Relaxed structures: In0.25Ga0.75As0.25Sb0.75/In0.125Al0.875As on InP(001)

Each layer is strained to the substrate's lattice, and an alloy is one quasirandom cell.

A superlattice of the two layers (Al20As32Ga17In11Sb16), relaxed in r2SCAN:
96
Lattice="8.3226 0 0 0 8.3226 0 0 0 35.5539" pbc="T T T"
In 4.231 8.288 0.835
Ga 0.085 4.21 0.92
Ga 4.078 4.207 0.89
In 8.229 8.288 0.919
Sb 6.215 4.155 2.416
As 2.111 4.286 2.371
Sb 2.108 8.215 2.539
As 6.187 0.008 2.567
Ga 6.147 6.296 3.948
Ga 6.155 2.023 3.988
In 2.174 2.218 3.982
Ga 2.181 6.117 4.03
As 4.2 6.212 5.466
Sb 8.292 6.214 5.465
As 4.259 2.081 5.555
Sb 8.239 2.078 5.566
Ga 4.222 4.172 6.905
Ga 4.204 8.285 6.907
Ga 8.268 4.181 7.072
Ga 8.301 8.275 7.066
Sb 2.117 4.224 8.488
Sb 2.123 8.236 8.51
Sb 6.204 4.169 8.612
Sb 6.219 8.315 8.647
In 2.08 2.07 10.206
Ga 6.235 2.123 10.216
Ga 2.089 6.229 10.168
Ga 6.233 6.205 10.202
Sb 4.16 6.186 11.75
Sb 8.32 6.183 11.772
Sb 4.244 2.156 11.875
Sb 8.234 2.158 11.906
Ga 4.103 4.214 13.443
Ga 0.059 4.216 13.525
In 4.287 8.291 13.512
In 8.158 8.287 13.581
As 2.135 4.252 14.909
Sb 6.185 4.194 15.037
Sb 2.097 8.248 15.131
As 6.179 8.315 15.302
Ga 6.115 2.067 16.636
In 2.194 2.238 16.604
Ga 2.204 6.099 16.558
Ga 6.116 6.27 16.66
Sb 0.033 6.106 18.019
Sb 8.234 2.195 18.145
As 4.123 6.207 18.128
As 4.24 2.097 18.244
Al 4.175 4.186 19.592
Al 4.139 8.284 19.555
In 0.052 8.27 19.696
Al 8.315 4.199 19.79
As 6.196 4.287 21.03
As 6.119 8.194 21.027
As 2.132 4.164 21.068
As 2.233 8.32 21.142
Al 2.124 2.093 22.476
In 6.206 2.075 22.454
Al 2.125 6.23 22.48
Al 6.202 6.245 22.504
As 0.008 6.247 23.826
As 0.095 2.077 23.89
As 4.157 6.235 23.904
As 4.069 2.085 23.967
Al 0.017 4.173 25.231
Al 0.018 8.312 25.235
Al 4.151 4.172 25.268
Al 4.145 8.311 25.274
As 6.25 0.003 26.608
As 2.086 4.171 26.619
As 6.241 4.16 26.594
As 2.073 8.316 26.633
Al 2.092 2.088 27.98
Al 6.23 2.09 27.976
Al 2.092 6.239 27.975
Al 6.229 6.235 27.971
As 0.001 2.162 29.299
As 0.009 6.165 29.278
As 4.16 2.069 29.381
As 4.149 6.258 29.361
Al 0.024 4.175 30.71
Al 4.136 4.175 30.721
In 0.009 8.314 30.783
Al 4.15 8.313 30.784
As 6.248 4.255 32.003
As 2.073 4.163 32.131
As 6.143 8.243 32.229
As 2.176 0.008 32.28
Al 6.234 6.162 33.539
Al 2.086 2.126 33.583
In 6.239 2.174 33.594
Al 2.086 6.207 33.567
As 4.174 6.118 34.9
As 8.307 6.147 34.917
As 4.054 2.206 35.033
As 0.106 2.184 35.053
